Relaxed surfaces of TiSi2O6 (C2/c)

Miller indices refer to the conventional cell with roughly a = 9.6 Å, b = 8.7 Å, c = 5.3 Å, beta = 110.0°. A slab's termination, or an adsorbate's site, needn't be the most stable one. Unless it was free, the lattice is the bulk crystal's, which may come from another functional.

A (110) slab (24 O, 8 Si and 4 Ti atoms), relaxed in r2SCAN:
36
Lattice="5.3117 0 0 1.6383 6.2838 0 0 0 26.6709" pbc="T T F"
O 2.992 0.762 7.235
O 3.465 3.641 7.439
Ti 3.842 5.458 7.91
Si 3.176 2.162 8.113
O 2.297 6.179 8.442
O 1.774 2.247 8.96
O 4.436 1.932 9.125
Si 0.556 1.253 9.368
O 4.688 5.409 9.48
O 0.716 0.792 10.93
Si 4.632 4.782 10.973
O 3.29 3.898 11.093
O 5.951 3.876 11.112
Si 1.974 3.808 12.016
O 4.586 5.928 12.149
Ti 1.33 0.675 12.625
O 1.986 2.381 12.779
O 1.947 5.124 13.003
O 5.003 1.16 13.668
O 4.964 3.903 13.892
Ti 5.62 5.609 14.046
O 2.364 0.356 14.521
Si 4.976 2.476 14.655
O 0.999 2.407 15.559
O 3.66 2.385 15.578
Si 2.318 1.502 15.698
O 6.234 5.492 15.741
O 2.262 0.875 17.191
Si 6.394 5.031 17.302
O 2.514 4.351 17.546
O 5.176 4.036 17.711
O 4.653 0.105 18.229
Si 3.774 4.122 18.558
Ti 3.108 0.826 18.761
O 3.485 2.642 19.232
O 3.958 5.521 19.436

A (100) slab (36 O, 12 Si and 6 Ti atoms), relaxed in r2SCAN with the first 24 atoms held:
54
Lattice="5.3117 0 0 0 8.7316 0 0 0 28.0491" pbc="T T F"
O 0.692 3.757 11.66
O 3.348 4.974 11.66
O 4.364 0.06 11.889
O 2.949 2.25 11.869
O 0.293 6.481 11.869
O 1.709 8.671 11.889
Si 3.007 0.73 12.429
Si 0.351 8.002 12.429
Si 0.667 3.636 13.303
Si 3.323 5.096 13.303
O 4.621 4.306 13.843
O 1.965 4.426 13.843
O 0.725 2.115 13.862
O 3.381 6.616 13.862
O 2.981 0.609 14.072
O 0.325 8.123 14.072
Ti 1.328 0.947 15.126
Ti 3.984 7.785 15.126
O 4.986 0.609 16.18
O 2.331 8.123 16.18
O 1.931 2.115 16.389
O 3.347 4.306 16.409
O 0.691 4.426 16.409
O 4.587 6.616 16.389
O 3.883 4.08 6.863
O 1.228 4.651 6.863
O 1.982 2.168 7.19
O 4.638 6.564 7.19
Si 2.419 3.715 7.477
Si 5.075 5.017 7.477
O 0.262 0.144 7.937
O 2.918 8.587 7.937
Si 1.684 0.895 8.166
Si 4.34 7.837 8.166
O 2.606 3.968 9.087
O 5.262 4.764 9.087
O 1.559 1.56 9.652
O 4.214 7.172 9.652
Ti 1.998 3.057 10.559
Ti 4.654 5.674 10.559
Si 1.988 3.625 16.905
Si 4.644 5.106 16.905
Si 4.966 0.759 17.856
Si 2.31 7.973 17.856
O 3.612 0.049 18.376
O 0.956 8.683 18.376
O 5.001 2.237 18.521
O 1.961 3.668 18.535
O 4.617 5.063 18.535
O 2.345 6.494 18.521
Ti 0.007 3.734 19.629
Ti 2.662 4.998 19.629
O 3.878 3.979 20.637
O 1.222 4.752 20.637
